Relaxed structures: Zn0.875Cd0.125Te/Al0.8125Ga0.1875Sb on Al0.125Ga0.875Sb(110)

Each layer is strained to the substrate's lattice, and an alloy is one quasirandom cell.

Bulk Al0.8125Ga0.1875Sb, strained in its (110) plane (13 Al, 3 Ga and 16 Sb atoms), relaxed in r2SCAN+rVV10:
32
Lattice="8.6493 0 0 0 12.232 0 0 0 8.7391" pbc="T T T"
Al 4.328 0.005 1.091
Al 8.646 0.008 1.091
Sb 2.164 4.578 1.092
Sb 6.485 4.571 1.084
Al 4.327 6.115 1.089
Al 8.648 6.117 1.089
Sb 2.164 10.698 1.09
Sb 6.485 10.693 1.092
Sb 0 1.528 3.279
Sb 4.324 1.516 3.286
Al 2.167 3.063 3.282
Al 6.482 3.061 3.282
Sb 4.327 7.628 3.285
Sb 8.647 7.64 3.279
Al 2.167 9.179 3.282
Al 6.482 9.178 3.282
Ga 4.328 0.008 5.465
Al 8.646 0.012 5.464
Sb 2.17 4.59 5.461
Sb 6.48 4.582 5.471
Ga 4.328 6.115 5.465
Al 8.648 6.122 5.465
Sb 2.17 10.71 5.464
Sb 6.48 10.706 5.462
Sb 4.331 1.524 7.639
Sb 8.641 1.536 7.645
Al 2.166 3.066 7.641
Ga 6.48 3.062 7.642
Sb 0 7.645 7.645
Sb 4.325 7.632 7.638
Al 2.168 9.18 7.641
Al 6.482 9.179 7.642

A superlattice of the two layers (26 Al, 4 Cd, 6 Ga, 32 Sb, 32 Te and 28 Zn atoms), relaxed in r2SCAN:
128
Lattice="8.6493 0 0 0 12.232 0 0 0 34.9011" pbc="T T T"
Zn 0.004 0.005 1.041
Zn 4.35 6.122 1.028
Zn 8.637 6.124 0.992
Zn 4.337 12.227 0.983
Te 2.163 4.587 1.085
Te 6.5 4.556 1.076
Te 2.17 10.665 1.136
Te 6.493 10.66 1.1
Te 4.339 1.553 3.114
Zn 2.157 2.998 3.206
Zn 6.528 3.011 3.226
Te 0.005 7.508 3.249
Zn 6.505 9.033 3.203
Te 0.02 1.464 3.257
Te 4.329 7.542 3.276
Zn 2.153 9.041 3.259
Te 6.587 10.627 5.281
Te 2.168 4.455 5.406
Te 6.493 4.491 5.428
Zn 0.023 5.992 5.418
Zn 4.311 5.995 5.425
Te 2.071 10.527 5.439
Zn 0.032 12.19 5.425
Cd 4.299 12.197 5.399
Te 0.006 1.442 7.618
Zn 2.152 2.993 7.618
Zn 6.513 3.003 7.625
Te 0.095 7.445 7.616
Te 4.237 7.464 7.614
Zn 2.155 9.065 7.635
Cd 6.499 9.088 7.596
Te 4.332 1.524 7.707
Te 2.154 4.492 9.793
Te 6.502 4.522 9.787
Zn 0.019 6.01 9.807
Zn 4.31 6.006 9.808
Te 2.165 10.613 9.788
Zn 0.026 12.177 9.807
Zn 4.302 12.176 9.811
Te 6.488 10.703 9.869
Te 4.328 1.547 11.891
Zn 2.155 9.063 11.939
Zn 6.498 9.057 11.923
Te 0.021 1.467 11.971
Zn 2.156 3 11.952
Zn 6.519 3.008 11.951
Te 0.003 7.529 11.955
Te 4.325 7.548 11.964
Te 6.588 10.595 14.041
Te 2.163 4.471 14.131
Te 6.489 4.498 14.136
Zn 0.016 5.993 14.117
Zn 4.31 5.994 14.115
Te 2.069 10.515 14.138
Zn 0.025 12.162 14.12
Cd 4.305 12.165 14.163
Te 8.647 1.489 16.291
Te 0.09 7.483 16.316
Te 4.236 7.513 16.295
Te 4.324 1.589 16.429
Zn 2.129 3.097 16.409
Zn 6.517 3.104 16.402
Zn 2.15 9.149 16.404
Cd 6.501 9.171 16.443
Sb 2.151 4.589 18.534
Sb 6.49 4.622 18.507
Sb 2.16 10.729 18.475
Al 0.021 0.057 18.559
Al 4.292 0.061 18.606
Al 0.011 6.121 18.593
Al 4.306 6.113 18.562
Sb 6.479 10.83 18.612
Sb 0.002 1.62 20.712
Al 6.476 3.147 20.717
Sb 4.319 7.717 20.697
Sb 8.643 7.743 20.703
Al 2.165 9.278 20.706
Al 6.472 9.275 20.748
Sb 4.309 1.611 20.756
Al 2.161 3.155 20.756
Ga 4.323 0.083 22.915
Al 8.639 0.088 22.891
Sb 2.159 4.691 22.919
Sb 6.476 4.668 22.905
Ga 4.325 6.207 22.89
Al 8.637 6.218 22.892
Sb 2.163 10.788 22.903
Sb 6.474 10.781 22.934
Sb 4.32 1.61 25.077
Sb 8.635 1.617 25.072
Ga 6.472 3.145 25.076
Al 2.156 3.153 25.088
Sb 4.319 7.717 25.072
Sb 8.641 7.729 25.08
Al 2.16 9.261 25.083
Al 6.476 9.26 25.107
Al 4.32 0.086 27.26
Al 8.642 0.091 27.26
Sb 2.157 4.661 27.278
Sb 6.48 4.653 27.26
Al 4.32 6.195 27.26
Al 8.641 6.197 27.257
Sb 2.157 10.777 27.273
Sb 6.48 10.78 27.286
Sb 4.319 1.604 29.441
Sb 8.646 1.607 29.45
Sb 8.641 7.716 29.445
Al 2.16 3.145 29.465
Al 6.48 3.143 29.456
Sb 4.322 7.706 29.457
Al 2.161 9.253 29.465
Al 6.478 9.255 29.467
Al -0.001 0.097 31.638
Ga 4.322 0.094 31.609
Sb 2.165 4.673 31.646
Sb 6.48 4.669 31.646
Al -0.001 6.214 31.641
Ga 4.323 6.207 31.649
Sb 2.168 10.787 31.649
Sb 6.478 10.794 31.638
Ga 6.479 3.046 33.74
Sb 4.317 1.545 33.807
Al 2.164 3.091 33.78
Sb 0.001 7.7 33.834
Sb 4.328 7.674 33.845
Al 2.172 9.208 33.792
Al 6.481 9.207 33.767
Sb 0.003 1.559 33.852
